Relaxed structures from a DFT study of Te on Ge's site at the I3 (T2) stacking fault on (0001) in Ge (P63/mmc)

They can include metastable forms, forms that only their symmetry keeps from distorting, and reference structures, such as a clean host or a free molecule. Many lattices were held, and may come from another functional. Learned potentials proposed many of the starting structures, and made any amorphous part.

A periodic cell with the fault and a point defect at one site (191 Ge and 1 Te atoms), relaxed in r2SCAN:
192
Lattice="11.9986 -6.9274 0 0 13.8548 0 0 0 26.3789" pbc="T T T"
Ge 5.998 -3.462 0.021
Ge 10.002 -3.463 0.02
Ge 0.002 0.001 0.025
Ge 4 0.001 0.026
Ge 7.999 0.001 0.025
Ge 2.002 3.463 0.026
Ge 5.999 3.463 0.026
Ge 9.997 3.464 0.02
Ge 0.001 6.925 0.02
Ge 4 6.926 0.025
Ge 7.999 6.925 0.02
Ge 2.002 10.393 0.02
Ge 5.997 -3.461 2.487
Ge 10.002 -3.463 2.487
Ge 0.001 0.001 2.496
Ge 4 0.001 2.496
Ge 7.999 0.001 2.496
Ge 2.001 3.464 2.496
Ge 5.999 3.463 2.497
Ge 9.997 3.465 2.487
Ge 0.001 6.924 2.487
Ge 4 6.927 2.496
Ge 7.999 6.925 2.487
Ge 2.003 10.393 2.487
Ge 3.999 -2.309 3.324
Ge 7.999 -2.314 3.313
Ge 2 1.155 3.329
Ge 5.998 1.154 3.329
Ge 10.004 1.156 3.313
Ge 0 4.617 3.324
Ge 3.999 4.618 3.329
Ge 7.998 4.618 3.324
Ge 11.997 4.613 3.313
Ge 1.995 8.085 3.313
Ge 6.003 8.085 3.313
Ge 9.994 8.083 3.313
Ge 3.999 -2.309 5.796
Ge 8.002 -2.32 5.779
Ge 1.997 1.153 5.801
Ge 6.002 1.152 5.802
Ge 10.01 1.157 5.779
Ge 0 4.617 5.796
Ge 3.999 4.622 5.801
Ge 7.998 4.618 5.795
Ge 11.994 4.607 5.779
Ge 1.992 8.09 5.779
Ge 6.007 8.09 5.779
Ge 9.987 8.084 5.779
Ge 6.002 -3.46 6.624
Ge 10 -3.467 6.624
Ge 4 -0.003 6.634
Ge 8.02 -0.011 6.586
Ge 1.998 3.465 6.634
Ge 6.002 3.465 6.633
Ge 9.998 3.461 6.624
Ge 0.004 6.928 6.624
Ge 7.996 6.928 6.624
Ge 11.979 6.916 6.585
Ge 4 6.951 6.586
Ge 1.998 10.394 6.624
Ge 8.046 -0.028 9.042
Ge 11.952 6.901 9.041
Ge 3.999 6.982 9.042
Ge 6.007 -3.458 9.1
Ge 9.999 -3.474 9.101
Ge 3.999 -0.004 9.113
Ge 1.996 3.465 9.113
Ge 6.001 3.465 9.112
Ge 9.997 3.454 9.1
Ge 0.008 6.931 9.1
Ge 7.99 6.931 9.1
Ge 1.991 10.396 9.1
Ge 8.007 -2.312 9.926
Ge 11.993 -2.308 9.925
Ge 1.941 1.121 9.865
Ge 6.058 1.12 9.864
Ge 10.005 1.147 9.927
Ge 8.001 4.62 9.925
Ge 11.988 4.616 9.926
Ge 3.998 4.686 9.864
Ge 2.001 8.091 9.926
Ge 5.996 8.091 9.927
Ge 9.991 8.073 9.926
Ge 3.998 11.54 9.925
Ge 1.723 0.995 12.309
Ge 6.278 0.993 12.308
Te 4 2.309 12.335
Ge 3.999 4.939 12.308
Ge 8.02 -2.323 12.383
Ge 11.994 -2.307 12.379
Ge 10.022 1.144 12.383
Ge 8.002 4.62 12.378
Ge 11.976 4.604 12.382
Ge 1.998 8.107 12.382
Ge 6.002 8.108 12.383
Ge 9.976 8.07 12.382
Ge 3.999 11.54 12.379
Ge 8.001 -4.618 13.223
Ge 10.001 -1.156 13.231
Ge 9.994 5.77 13.231
Ge 0.001 9.238 13.222
Ge 3.999 9.239 13.231
Ge 11.927 -4.595 13.272
Ge 6.013 -1.228 13.271
Ge 8.07 2.332 13.272
Ge 1.943 5.822 13.271
Ge 6.055 5.822 13.272
Ge 1.984 12.627 13.272
Ge 4 2.31 15.45
Ge 8 -4.618 15.701
Ge 10 -1.155 15.708
Ge 1.993 -1.137 15.741
Ge 6.006 -1.137 15.741
Ge 0.012 2.295 15.741
Ge 7.987 2.295 15.741
Ge 2.018 5.769 15.741
Ge 5.981 5.77 15.741
Ge 9.998 5.772 15.708
Ge 0.001 9.237 15.701
Ge 3.999 9.238 15.708
Ge 4 -2.307 16.531
Ge 8.003 -2.311 16.533
Ge 2.065 1.192 16.514
Ge 5.936 1.192 16.514
Ge 10.003 1.154 16.532
Ge 4.001 4.545 16.515
Ge 0.002 4.618 16.531
Ge 7.999 4.618 16.532
Ge 11.997 4.617 16.533
Ge 2 8.086 16.533
Ge 6.001 8.086 16.532
Ge 9.997 8.081 16.533
Ge 3.999 -2.305 18.984
Ge 8.003 -2.309 18.985
Ge 1.993 1.151 18.967
Ge 6.006 1.15 18.967
Ge 10 1.15 18.985
Ge 0.003 4.615 18.985
Ge 3.999 4.626 18.967
Ge 7.994 4.616 18.985
Ge 11.993 4.618 18.985
Ge 2.002 8.086 18.985
Ge 5.996 8.086 18.985
Ge 9.996 8.077 18.985
Ge 6 -3.461 19.806
Ge 10.001 -3.466 19.806
Ge 0.001 0.001 19.809
Ge 4 0.01 19.798
Ge 7.999 0 19.81
Ge 2.009 3.459 19.798
Ge 5.991 3.459 19.798
Ge 9.997 3.461 19.806
Ge 0.003 6.927 19.806
Ge 3.999 6.927 19.81
Ge 7.996 6.927 19.806
Ge 1.999 10.394 19.806
Ge 6.001 -3.462 22.278
Ge 10 -3.465 22.279
Ge 4.001 0 22.27
Ge 8.005 -0.002 22.281
Ge 2.001 3.464 22.27
Ge 6 3.464 22.271
Ge 10 3.463 22.278
Ge 0.002 6.928 22.278
Ge 4.001 6.934 22.281
Ge 7.999 6.928 22.279
Ge 11.996 6.925 22.28
Ge 1.999 10.393 22.278
Ge 3.999 -2.307 23.102
Ge 8.001 -2.31 23.108
Ge 1.999 1.154 23.102
Ge 6 1.154 23.102
Ge 10 1.153 23.108
Ge 0.002 4.617 23.102
Ge 4 4.619 23.102
Ge 7.997 4.617 23.103
Ge 11.997 4.618 23.108
Ge 2 8.083 23.108
Ge 5.999 8.084 23.108
Ge 9.998 8.08 23.108
Ge 9.999 -5.774 25.576
Ge 3.999 -2.306 25.571
Ge 7.999 -2.309 25.576
Ge 2.001 1.155 25.573
Ge 5.998 1.155 25.573
Ge 9.999 1.154 25.576
Ge 0.002 4.616 25.571
Ge 3.999 4.617 25.573
Ge 7.997 4.617 25.571
Ge 2 8.082 25.575
Ge 5.999 8.082 25.576
Ge -0.001 11.546 25.575

A periodic cell with the fault and a point defect at one site (191 Ge and 1 Te atoms), relaxed in r2SCAN:
192
Lattice="11.9986 -6.9274 0 0 13.8548 0 0 0 26.3789" pbc="T T T"
Ge 9.995 -3.468 0.02
Ge 3.994 -0.004 0.02
Ge 7.995 -0.003 0.02
Ge 11.994 -0.005 0.022
Ge 1.995 3.46 0.02
Ge 5.994 3.46 0.02
Ge 9.993 3.46 0.022
Ge 3.995 6.924 0.02
Ge 7.994 6.923 0.022
Ge 11.991 6.922 0.019
Ge 1.995 10.388 0.02
Ge 5.993 10.388 0.022
Ge 9.994 -3.468 2.488
Ge 3.993 -0.003 2.49
Ge 7.993 -0.003 2.491
Ge 11.993 -0.005 2.491
Ge 1.994 3.459 2.49
Ge 5.993 3.46 2.492
Ge 9.993 3.461 2.491
Ge 3.994 6.923 2.491
Ge 7.994 6.923 2.491
Ge 11.99 6.922 2.49
Ge 1.994 10.388 2.488
Ge 5.993 10.389 2.491
Ge 7.994 -2.314 3.317
Ge 11.992 -2.315 3.32
Ge 1.99 1.149 3.318
Ge 5.992 1.15 3.322
Ge 9.994 1.151 3.319
Ge 3.992 4.613 3.322
Ge 7.992 4.614 3.321
Ge 11.993 4.611 3.318
Ge 1.994 8.079 3.317
Ge 5.994 8.079 3.319
Ge 9.99 8.079 3.318
Ge 3.992 11.542 3.32
Ge 7.996 -2.314 5.786
Ge 11.992 -2.316 5.789
Ge 1.985 1.146 5.787
Ge 5.99 1.148 5.793
Ge 9.997 1.153 5.789
Ge 3.989 4.614 5.794
Ge 7.994 4.616 5.792
Ge 11.993 4.612 5.785
Ge 1.993 8.082 5.786
Ge 5.997 8.081 5.789
Ge 9.99 8.08 5.785
Ge 3.991 11.543 5.789
Ge 5.994 -3.461 6.615
Ge 9.994 -3.468 6.623
Ge 3.987 -0.003 6.621
Ge 8 -0.004 6.611
Ge 1.99 3.454 6.621
Ge 5.994 3.461 6.618
Ge 9.995 3.461 6.621
Ge -0.001 6.922 6.615
Ge 3.996 6.93 6.611
Ge 7.994 6.926 6.621
Ge 11.983 6.918 6.616
Ge 1.994 10.389 6.623
Ge 5.992 -3.46 9.086
Ge 9.997 -3.47 9.098
Ge 3.942 -0.002 9.091
Ge 8.007 -0.011 9.083
Ge 1.968 3.416 9.091
Ge 6.008 3.47 9.094
Ge 10.002 3.459 9.094
Ge -0.001 6.92 9.086
Ge 3.993 6.94 9.083
Ge 7.996 6.934 9.094
Ge 11.995 6.926 9.084
Ge 1.993 10.393 9.098
Ge 7.994 -2.316 9.921
Ge 11.996 -2.312 9.924
Ge 5.974 1.136 9.853
Ge 10.005 1.149 9.916
Ge 3.97 4.606 9.853
Ge 8.006 4.623 9.921
Ge 11.992 4.622 9.925
Ge 1.99 8.082 9.921
Ge 5.997 8.091 9.916
Ge 9.998 8.075 9.925
Ge 3.995 11.546 9.924
Ge 1.962 1.133 9.997
Ge 6.246 0.999 12.279
Ge 3.987 4.911 12.279
Ge 10.013 -5.769 12.378
Ge 11.974 -2.36 12.378
Ge 8.021 -2.303 12.376
Ge 10.095 1.142 12.365
Ge 7.998 4.619 12.373
Ge 2.016 8.098 12.376
Ge 6.036 8.173 12.365
Ge 0.01 11.558 12.378
Ge 3.942 11.551 12.378
Ge 2.216 1.28 12.452
Ge 8.038 -4.593 13.209
Ge 5.98 -1.233 13.225
Ge 10.012 -1.153 13.207
Ge 1.973 -1.072 13.168
Ge 0.057 2.246 13.168
Ge 8.118 2.294 13.189
Ge 1.921 5.796 13.225
Ge 10 5.774 13.194
Ge 6.045 5.885 13.189
Ge 4.007 9.248 13.207
Ge 0.041 9.259 13.208
Te 4.764 2.751 13.566
Ge 11.958 -4.616 15.643
Ge 1.981 12.665 15.643
Ge 5.986 -1.17 15.701
Ge 9.992 -1.159 15.682
Ge 7.992 2.304 15.667
Ge 11.989 2.299 15.683
Ge 1.98 5.769 15.702
Ge 5.991 5.77 15.668
Ge 9.992 5.769 15.671
Ge 3.992 9.233 15.682
Ge 7.985 9.234 15.683
Ge 3.961 2.287 16.006
Ge 7.997 -2.315 16.515
Ge 11.982 -2.324 16.515
Ge 1.895 1.095 16.523
Ge 9.989 1.147 16.511
Ge 7.992 4.614 16.494
Ge 11.986 4.608 16.505
Ge 1.993 8.084 16.515
Ge 5.988 8.078 16.511
Ge 9.984 8.077 16.505
Ge 3.978 11.539 16.514
Ge 6.039 1.124 16.579
Ge 3.993 4.669 16.579
Ge 7.995 -2.313 18.969
Ge 11.987 -2.315 18.967
Ge 1.981 1.143 18.981
Ge 6.016 1.135 19.02
Ge 9.999 1.15 18.965
Ge 3.991 4.641 19.02
Ge 7.991 4.613 18.953
Ge 11.99 4.615 18.959
Ge 1.994 8.08 18.969
Ge 5.995 8.083 18.965
Ge 9.992 8.075 18.96
Ge 3.989 11.538 18.967
Ge 9.991 -3.473 19.795
Ge 3.99 -0.01 19.798
Ge 8.018 -0.014 19.821
Ge 11.996 -0.004 19.795
Ge 1.987 3.46 19.798
Ge 5.999 3.463 19.802
Ge 9.992 3.46 19.788
Ge 3.997 6.95 19.821
Ge 7.993 6.923 19.788
Ge 11.982 6.918 19.807
Ge 1.988 10.389 19.794
Ge 5.995 10.39 19.795
Ge 9.994 -3.469 22.269
Ge 3.993 -0.004 22.27
Ge 8.003 -0.008 22.286
Ge 11.996 -0.005 22.268
Ge 1.994 3.459 22.271
Ge 5.998 3.462 22.274
Ge 9.992 3.459 22.264
Ge 3.996 6.934 22.287
Ge 7.993 6.923 22.264
Ge 11.988 6.92 22.276
Ge 1.993 10.388 22.268
Ge 5.995 10.39 22.269
Ge 7.995 -2.318 23.105
Ge 11.992 -2.314 23.099
Ge 1.991 1.149 23.1
Ge 5.995 1.149 23.099
Ge 9.999 1.153 23.104
Ge 3.994 4.616 23.099
Ge 7.996 4.616 23.101
Ge 11.99 4.611 23.1
Ge 1.991 8.081 23.106
Ge 5.998 8.082 23.104
Ge 9.989 8.077 23.1
Ge 3.993 11.541 23.099
Ge 7.993 -2.315 25.573
Ge 11.993 -2.314 25.569
Ge 1.992 1.149 25.57
Ge 5.993 1.15 25.569
Ge 9.995 1.151 25.573
Ge 3.993 4.614 25.569
Ge 7.993 4.614 25.57
Ge 11.991 4.612 25.569
Ge 1.992 8.078 25.573
Ge 5.995 8.079 25.573
Ge 9.991 8.078 25.569
Ge 3.993 11.542 25.568

A periodic cell with the fault and a point defect at one site (191 Ge and 1 Te atoms), relaxed in r2SCAN:
192
Lattice="11.9986 -6.9274 0 0 13.8548 0 0 0 26.3789" pbc="T T T"
Ge 9.997 -3.463 0.02
Ge 3.996 0 0.02
Ge 7.996 0 0.019
Ge 11.994 -0.003 0.018
Ge 1.996 3.463 0.019
Ge 5.995 3.463 0.019
Ge 9.994 3.465 0.02
Ge 3.996 6.927 0.019
Ge 7.996 6.925 0.02
Ge 11.995 6.928 0.018
Ge 1.998 10.392 0.019
Ge 5.993 10.391 0.018
Ge 5.997 -3.462 2.483
Ge 10.001 -3.462 2.486
Ge 0.001 0.001 2.488
Ge 4 0.001 2.489
Ge 8.001 0.001 2.489
Ge 2.001 3.465 2.488
Ge 6 3.464 2.488
Ge 9.997 3.466 2.485
Ge 0 6.926 2.484
Ge 4 6.93 2.489
Ge 8 6.926 2.485
Ge 2.002 10.393 2.486
Ge 9.996 -5.772 3.311
Ge 4 -2.309 3.316
Ge 7.998 -2.312 3.309
Ge 2.001 1.156 3.317
Ge 5.999 1.155 3.317
Ge 10.003 1.156 3.31
Ge 0 4.619 3.316
Ge 3.999 4.618 3.316
Ge 7.999 4.619 3.317
Ge 1.997 8.084 3.309
Ge 6.002 8.085 3.31
Ge -0.001 11.544 3.311
Ge 9.998 -5.771 5.775
Ge 4.005 -2.309 5.785
Ge 8.007 -2.313 5.773
Ge 2.003 1.156 5.786
Ge 6.006 1.156 5.785
Ge 10.011 1.157 5.775
Ge 0.003 4.623 5.785
Ge 4.004 4.624 5.785
Ge 8.005 4.622 5.786
Ge 2 8.09 5.773
Ge 6.008 8.091 5.775
Ge 0 11.544 5.775
Ge 6.009 -3.459 6.611
Ge 10.003 -3.464 6.609
Ge 4.005 0.003 6.611
Ge 8.014 -0.004 6.595
Ge 2.005 3.467 6.611
Ge 6.004 3.466 6.612
Ge 10.005 3.463 6.611
Ge 0.008 6.933 6.612
Ge 4.004 6.943 6.595
Ge 8.002 6.933 6.611
Ge 11.995 6.925 6.597
Ge 2.001 10.395 6.609
Ge 6.007 -3.464 9.087
Ge 9.997 -3.464 9.084
Ge 4.003 -0.014 9.089
Ge 8.021 -0.009 9.068
Ge 1.989 3.475 9.089
Ge 6.015 3.474 9.091
Ge 10.006 3.463 9.086
Ge 0.003 6.935 9.088
Ge 8.002 6.935 9.087
Ge 11.984 6.919 9.072
Ge 4.003 6.953 9.068
Ge 1.998 10.391 9.084
Ge 10.001 -5.769 9.922
Ge 8.001 -2.308 9.921
Ge 11.988 -2.301 9.916
Ge 1.988 1.149 9.872
Ge 6.019 1.146 9.871
Ge 10.001 1.158 9.923
Ge 4.001 4.641 9.87
Ge 8.013 4.627 9.916
Ge 2.001 8.084 9.921
Ge 6.003 8.084 9.922
Ge 0.003 11.546 9.922
Ge 4.001 11.533 9.916
Ge 1.775 1.027 12.298
Ge 6.229 1.018 12.293
Ge 3.994 4.891 12.293
Ge 8.02 -2.327 12.372
Ge 11.989 -2.301 12.367
Ge 10.019 1.152 12.375
Ge 8.006 4.624 12.367
Ge 11.983 4.606 12.373
Ge 1.992 8.112 12.371
Ge 6.005 8.105 12.375
Ge 9.978 8.079 12.373
Ge 4 11.537 12.368
Ge 8.004 -4.617 13.22
Ge 11.942 -4.597 13.225
Ge 6.019 -1.215 13.224
Ge 9.991 -1.15 13.21
Te 4.006 2.315 13.232
Ge 8.055 2.327 13.223
Ge 1.954 5.824 13.224
Ge 6.041 5.816 13.223
Ge 10.004 5.779 13.21
Ge 0.001 9.243 13.22
Ge 3.998 9.231 13.209
Ge 1.987 12.644 13.225
Ge 7.997 -4.617 15.693
Ge 11.979 -4.614 15.697
Ge 6.003 -1.165 15.696
Ge 9.991 -1.153 15.686
Ge 8.008 2.313 15.695
Ge 11.996 2.313 15.693
Ge 1.989 5.787 15.696
Ge 6.003 5.785 15.695
Ge 9.997 5.776 15.686
Ge 3.994 9.236 15.685
Ge 1.99 12.687 15.697
Ge 3.99 2.309 15.999
Ge 8.003 -2.313 16.526
Ge 11.991 -2.303 16.52
Ge 10.003 1.153 16.524
Ge 8 4.623 16.52
Ge 11.986 4.615 16.528
Ge 1.995 8.094 16.526
Ge 5.996 8.094 16.524
Ge 9.987 8.079 16.528
Ge 3.997 11.543 16.52
Ge 1.945 1.127 16.556
Ge 6.042 1.13 16.554
Ge 3.995 4.674 16.554
Ge 7.994 -2.312 18.976
Ge 11.989 -2.307 18.973
Ge 1.975 1.145 19.002
Ge 6.005 1.147 19
Ge 9.994 1.152 18.975
Ge 3.991 4.634 19
Ge 7.992 4.619 18.972
Ge 11.987 4.617 18.978
Ge 1.991 8.086 18.976
Ge 5.991 8.086 18.975
Ge 9.988 8.079 18.978
Ge 3.992 11.543 18.973
Ge 9.992 -3.466 19.798
Ge 3.991 -0.003 19.797
Ge 8.007 -0.01 19.816
Ge 11.992 0.001 19.799
Ge 1.989 3.464 19.797
Ge 5.993 3.465 19.798
Ge 9.989 3.461 19.798
Ge 3.991 6.946 19.816
Ge 7.988 6.928 19.798
Ge 11.974 6.918 19.82
Ge 1.99 10.393 19.799
Ge 5.993 10.392 19.799
Ge 9.993 -3.465 22.269
Ge 3.992 -0.001 22.269
Ge 7.998 -0.004 22.281
Ge 11.992 -0.001 22.27
Ge 1.992 3.463 22.268
Ge 5.992 3.463 22.269
Ge 9.991 3.462 22.269
Ge 3.992 6.934 22.281
Ge 7.991 6.926 22.269
Ge 11.985 6.923 22.283
Ge 1.993 10.392 22.269
Ge 5.992 10.391 22.27
Ge 7.992 -2.313 23.102
Ge 11.991 -2.31 23.097
Ge 1.99 1.153 23.098
Ge 5.993 1.153 23.098
Ge 9.994 1.154 23.102
Ge 3.991 4.619 23.097
Ge 7.991 4.617 23.097
Ge 11.99 4.614 23.103
Ge 1.99 8.083 23.102
Ge 5.993 8.083 23.102
Ge 9.987 8.082 23.102
Ge 3.991 11.545 23.097
Ge 7.994 -2.311 25.572
Ge 11.994 -2.311 25.568
Ge 1.995 1.154 25.569
Ge 5.995 1.154 25.569
Ge 9.995 1.155 25.572
Ge 3.995 4.618 25.569
Ge 7.993 4.617 25.568
Ge 11.994 4.616 25.572
Ge 1.994 8.082 25.572
Ge 5.996 8.082 25.572
Ge 9.992 8.082 25.572
Ge 3.994 11.546 25.567

A periodic cell with the fault and a point defect at one site (191 Ge and 1 Te atoms), relaxed in r2SCAN:
192
Lattice="11.9986 -6.9274 0 0 13.8548 0 0 0 26.3789" pbc="T T T"
Ge 9.998 -3.465 0.018
Ge 3.999 -0.001 0.019
Ge 7.999 -0.001 0.018
Ge 1.999 3.462 0.019
Ge 5.998 3.462 0.018
Ge 9.997 3.463 0.021
Ge -0.001 6.925 0.02
Ge 3.999 6.927 0.018
Ge 7.998 6.925 0.021
Ge 11.996 6.925 0.017
Ge 1.999 10.39 0.018
Ge 5.998 10.39 0.02
Ge 6 -3.464 2.489
Ge 9.999 -3.464 2.487
Ge 4.001 0 2.489
Ge 8.001 0 2.488
Ge 2.001 3.464 2.489
Ge 6 3.463 2.489
Ge 9.999 3.463 2.489
Ge 0.001 6.927 2.489
Ge 4.002 6.927 2.488
Ge 7.999 6.926 2.489
Ge 11.997 6.926 2.488
Ge 2.001 10.39 2.487
Ge 9.996 -5.773 3.316
Ge 7.999 -2.309 3.317
Ge 1.998 1.153 3.315
Ge 6.001 1.154 3.319
Ge 10 1.153 3.319
Ge 0 4.617 3.316
Ge 4 4.618 3.319
Ge 7.999 4.617 3.32
Ge 2.001 8.081 3.317
Ge 6 8.082 3.319
Ge 0 11.542 3.316
Ge 3.999 11.545 3.316
Ge 9.993 -5.77 5.785
Ge 8.002 -2.306 5.786
Ge 11.997 -2.308 5.785
Ge 2.001 1.154 5.786
Ge 6.009 1.156 5.79
Ge 10.004 1.154 5.788
Ge 4.006 4.624 5.79
Ge 8 4.618 5.789
Ge 2.005 8.082 5.786
Ge 6.002 8.086 5.788
Ge 0 11.538 5.785
Ge 4 11.543 5.785
Ge 6.004 -3.457 6.616
Ge 10 -3.462 6.62
Ge 4.005 0 6.608
Ge 8.01 0 6.622
Ge 2.003 3.467 6.607
Ge 6.003 3.465 6.623
Ge 9.999 3.462 6.621
Ge 0.009 6.927 6.616
Ge 4.006 6.935 6.622
Ge 7.999 6.927 6.62
Ge 11.993 6.924 6.601
Ge 2.002 10.39 6.62
Ge 6.004 -3.461 9.087
Ge 9.992 -3.457 9.094
Ge 4.026 -0.016 9.08
Ge 8.005 0 9.094
Ge 2 3.494 9.08
Ge 6.005 3.466 9.097
Ge 9.989 3.453 9.093
Ge 0.006 6.929 9.087
Ge 4.003 6.931 9.094
Ge 7.985 6.923 9.093
Ge 11.945 6.896 9.072
Ge 2.003 10.381 9.095
Ge 1.971 1.137 9.763
Ge 7.995 -2.303 9.931
Ge 11.991 -2.306 9.924
Ge 10.011 1.146 9.927
Ge 6.007 1.157 9.924
Ge 4.006 4.622 9.923
Ge 8.002 4.619 9.938
Ge 11.994 4.596 9.914
Ge 2.004 8.074 9.931
Ge 5.999 8.095 9.927
Ge 9.978 8.087 9.914
Ge 3.999 11.536 9.924
Ge 4.027 -2.321 12.377
Ge 8.02 -2.285 12.385
Ge 6.042 1.122 12.366
Ge 10.075 1.163 12.377
Te 2.18 1.259 12.432
Ge 0.004 4.647 12.377
Ge 7.972 4.603 12.393
Ge 11.955 4.603 12.363
Ge 3.993 4.67 12.366
Ge 2.031 8.087 12.385
Ge 6.045 8.142 12.377
Ge 9.964 8.051 12.363
Ge 8.025 -4.576 13.219
Ge 11.872 -4.569 13.248
Ge 6.011 -1.16 13.229
Ge 10.011 -1.134 13.218
Ge 8.053 2.27 13.183
Ge 2.001 5.785 13.229
Ge 5.993 5.838 13.183
Ge 9.974 5.758 13.215
Ge 0.051 9.237 13.22
Ge 4.024 9.236 13.218
Ge 1.98 12.565 13.248
Ge 5.018 2.896 13.663
Ge 11.971 -4.623 15.72
Ge 9.993 -1.154 15.692
Ge 5.995 -1.148 15.706
Ge 7.964 2.3 15.658
Ge 11.989 2.293 15.693
Ge 5.974 5.746 15.658
Ge 2.004 5.765 15.706
Ge 9.983 5.764 15.691
Ge 3.997 9.231 15.692
Ge 7.981 9.235 15.693
Ge 1.982 12.678 15.719
Ge 3.99 2.303 15.753
Ge 7.995 -2.312 16.516
Ge 11.993 -2.302 16.519
Ge 1.974 1.139 16.516
Ge 9.972 1.157 16.508
Ge 7.976 4.605 16.492
Ge 11.976 4.6 16.519
Ge 1.995 8.08 16.516
Ge 5.989 8.057 16.507
Ge 9.972 8.071 16.519
Ge 4.003 11.536 16.518
Ge 5.991 1.152 16.565
Ge 3.994 4.611 16.564
Ge 7.996 -2.31 18.97
Ge 11.993 -2.313 18.973
Ge 1.985 1.145 18.975
Ge 6.012 1.141 19.001
Ge 9.996 1.149 18.963
Ge 3.994 4.635 19.001
Ge 7.988 4.611 18.952
Ge 11.988 4.614 18.973
Ge 1.998 8.079 18.97
Ge 5.994 8.082 18.963
Ge 9.991 8.074 18.973
Ge 3.994 11.542 18.972
Ge 9.993 -3.469 19.794
Ge 3.995 -0.003 19.797
Ge 8.01 -0.008 19.814
Ge 11.996 0 19.794
Ge 1.995 3.461 19.797
Ge 5.995 3.461 19.801
Ge 9.987 3.459 19.79
Ge 3.998 6.94 19.814
Ge 7.989 6.919 19.79
Ge 11.989 6.921 19.805
Ge 1.993 10.388 19.794
Ge 5.998 10.388 19.794
Ge 9.996 -3.467 22.268
Ge 3.993 -0.002 22.269
Ge 8.003 -0.006 22.281
Ge 1.995 3.459 22.269
Ge 5.999 3.463 22.272
Ge 9.993 3.461 22.264
Ge -0.001 6.925 22.268
Ge 3.997 6.933 22.281
Ge 7.995 6.923 22.264
Ge 11.99 6.922 22.275
Ge 1.996 10.39 22.268
Ge 5.997 10.39 22.268
Ge 7.997 -2.315 23.103
Ge 11.995 -2.312 23.098
Ge 1.993 1.15 23.1
Ge 5.996 1.151 23.097
Ge 9.999 1.153 23.101
Ge 3.995 4.617 23.097
Ge 7.996 4.616 23.1
Ge 11.992 4.612 23.099
Ge 1.994 8.082 23.103
Ge 5.999 8.082 23.101
Ge 9.991 8.079 23.099
Ge 3.995 11.543 23.098
Ge 7.997 -2.312 25.571
Ge 11.997 -2.311 25.568
Ge 1.997 1.152 25.57
Ge 5.997 1.152 25.567
Ge 9.999 1.154 25.57
Ge 3.997 4.616 25.567
Ge 7.997 4.616 25.569
Ge 11.996 4.614 25.568
Ge 1.997 8.081 25.571
Ge 5.999 8.081 25.57
Ge 9.995 8.08 25.568
Ge 3.997 11.544 25.568
